Relaxed structures: Im-3m Li(100) on P6/mmm SrPd5(10-10)

8 cells of Li(100) on 4 of SrPd5(10-10), with [010] along [1-213]; the film is strained by +1.7% and −3.6% in the plane and +2.3% along its normal. The learned potential PET-MAD placed the film on the substrate, for up to three pairs of terminations. DFT then relaxed up to 6 Å on each side of the interface, with the rest of the substrate held and the rest of the film rigid, and the same atoms of each slab alone.

The interface (Li56Pd60Sr12), relaxed in r2SCAN+rVV10:
128
Lattice="4.3904 5.3874 0 -8.7808 10.7747 0 0 0 38.4" pbc="T T F"
Pd -2.196 5.386 7.357
Pd 2.195 5.386 7.357
Pd -6.586 10.773 7.357
Pd -2.196 10.773 7.357
Sr 0.002 2.695 7.502
Sr -4.389 8.082 7.502
Sr 0.002 8.082 7.502
Sr -4.389 13.469 7.502
Pd 0.001 -0.001 8.909
Pd -4.39 5.387 8.909
Pd 0.001 5.387 8.909
Pd -4.39 10.774 8.909
Pd -2.193 4.037 9.683
Pd 2.197 4.037 9.683
Pd -2.195 6.734 9.685
Pd 2.196 6.734 9.685
Pd -6.583 9.425 9.683
Pd -2.193 9.425 9.683
Pd -6.585 12.121 9.685
Pd -2.195 12.121 9.685
Pd 0.001 2.694 10.498
Pd -4.39 8.081 10.498
Pd 0.001 8.081 10.498
Pd -4.39 13.469 10.498
Sr 0.002 0.002 12.022
Pd 2.194 2.692 12.015
Sr -4.388 5.389 12.022
Sr 0.002 5.389 12.022
Pd -2.196 8.079 12.015
Pd 2.194 8.079 12.015
Sr -4.388 10.776 12.022
Pd -2.196 13.466 12.015
Pd 0 2.694 13.558
Pd -4.39 8.081 13.558
Pd 0 8.081 13.558
Pd -4.39 13.468 13.558
Pd -2.195 4.04 14.336
Pd 2.195 4.04 14.336
Pd -2.195 6.734 14.336
Pd 2.195 6.734 14.336
Pd -6.586 9.428 14.336
Pd -2.195 9.428 14.336
Pd -6.586 12.122 14.336
Pd -2.195 12.122 14.336
Pd -4.385 5.386 15.134
Pd 0.001 5.383 15.086
Pd 4.387 5.382 15.131
Pd -4.391 10.772 15.073
Sr -0.016 2.71 16.657
Pd -2.143 5.391 16.678
Pd 2.157 5.37 16.673
Sr 0.022 8.04 16.657
Sr -4.37 8.109 16.668
Pd -6.538 10.769 16.651
Pd -2.248 10.786 16.651
Sr -4.405 13.428 16.666
Pd -4.355 5.349 18.037
Pd 4.366 5.4 18.057
Pd 0.008 5.354 18.191
Pd -4.394 10.772 18.358
Pd -6.691 9.382 18.945
Pd -2.113 9.377 18.924
Pd -6.673 12.135 18.955
Pd -2.072 12.137 18.965
Pd -2.223 4.064 19.135
Pd 2.272 4.058 19.13
Pd -2.244 6.696 19.137
Pd 2.244 6.715 19.094
Pd 0.017 8.04 19.842
Pd 0.015 2.787 19.866
Pd -4.402 8.241 19.864
Pd -4.392 13.249 19.871
Li -0.321 10.737 20.428
Li 0.096 5.521 20.515
Li -8.337 10.734 20.457
Li -3.209 10.793 20.622
Li -5.596 10.667 20.737
Li -2.203 8.195 21.13
Li -6.582 13.294 21.138
Li -2.102 2.592 21.208
Li -6.677 8.21 21.21
Li 2.514 5.325 21.374
Li -2.275 5.369 21.48
Li -4.448 7.533 22.34
Li 0.199 3.339 22.365
Li 0.054 8.202 22.36
Li -4.453 12.694 22.424
Li -2.115 10.38 23.018
Li -7.628 11.591 23.709
Li -4.904 9.953 23.899
Li 3.178 3.911 24.034
Li 0.531 5.793 23.974
Li -1.781 3.012 24.225
Li -4.03 5.141 24.153
Li -2.136 7.685 24.226
Li -2.487 12.759 24.339
Li 0.89 3.443 25.899
Li -1.854 5.463 25.899
Li 3.085 6.136 25.899
Li -4.598 7.483 25.899
Li 0.341 8.157 25.899
Li -7.342 9.504 25.899
Li -2.403 10.177 25.899
Li -5.147 12.197 25.899
Li -1.582 3.108 27.622
Li 0.613 5.801 27.622
Li -2.131 7.822 27.622
Li -4.875 9.842 27.622
Li 0.065 10.515 27.622
Li -7.619 11.862 27.622
Li -2.679 12.536 27.622
Li -5.423 14.556 27.622
Li 0.887 3.449 29.344
Li -1.857 5.469 29.344
Li 3.082 6.143 29.344
Li -4.601 7.489 29.344
Li 0.338 8.163 29.344
Li -7.345 9.51 29.344
Li -2.406 10.183 29.344
Li -5.15 12.203 29.344
Li -1.586 3.114 31.229
Li 0.609 5.807 31.229
Li -2.135 7.827 31.229
Li -4.879 9.848 31.229
Li 0.06 10.521 31.229
Li -7.623 11.868 31.229
Li -2.684 12.541 31.229
Li -5.428 14.562 31.229

The strained slab of Im-3m Li(100) alone (Li56), relaxed in r2SCAN+rVV10:
56
Lattice="4.3904 5.3874 0 -8.7808 10.7747 0 0 0 24" pbc="T T F"
Li -1.57 3.053 6.67
Li 0.625 5.747 6.67
Li -2.119 7.767 6.67
Li -4.863 9.787 6.67
Li 0.076 10.461 6.67
Li -7.607 11.808 6.67
Li -2.668 12.481 6.67
Li -5.412 14.501 6.67
Li 0.903 3.389 8.556
Li -1.841 5.409 8.556
Li 3.098 6.082 8.556
Li -4.585 7.429 8.556
Li 0.354 8.102 8.556
Li -7.329 9.449 8.556
Li -2.39 10.123 8.556
Li -5.134 12.143 8.556
Li -1.565 3.048 10.279
Li 0.63 5.742 10.279
Li -2.114 7.762 10.279
Li -4.858 9.783 10.279
Li 0.081 10.456 10.279
Li -7.602 11.803 10.279
Li -2.663 12.476 10.279
Li -5.407 14.497 10.279
Li 0.906 3.383 12
Li -1.838 5.403 12
Li 3.102 6.077 12
Li -4.582 7.423 12
Li 0.358 8.097 12
Li -7.326 9.444 12
Li -2.386 10.117 12
Li -5.13 12.137 12
Li -1.565 3.048 13.722
Li 0.63 5.742 13.722
Li -2.114 7.762 13.722
Li -4.858 9.782 13.722
Li 0.081 10.456 13.722
Li -7.602 11.802 13.722
Li -2.663 12.476 13.722
Li -5.407 14.496 13.722
Li 0.903 3.389 15.445
Li -1.841 5.409 15.445
Li 3.098 6.083 15.445
Li -4.585 7.43 15.445
Li 0.354 8.103 15.445
Li -7.329 9.45 15.445
Li -2.39 10.123 15.445
Li -5.134 12.143 15.445
Li -1.57 3.054 17.33
Li 0.625 5.747 17.33
Li -2.119 7.768 17.33
Li -4.863 9.788 17.33
Li 0.076 10.461 17.33
Li -7.607 11.808 17.33
Li -2.667 12.482 17.33
Li -5.412 14.502 17.33
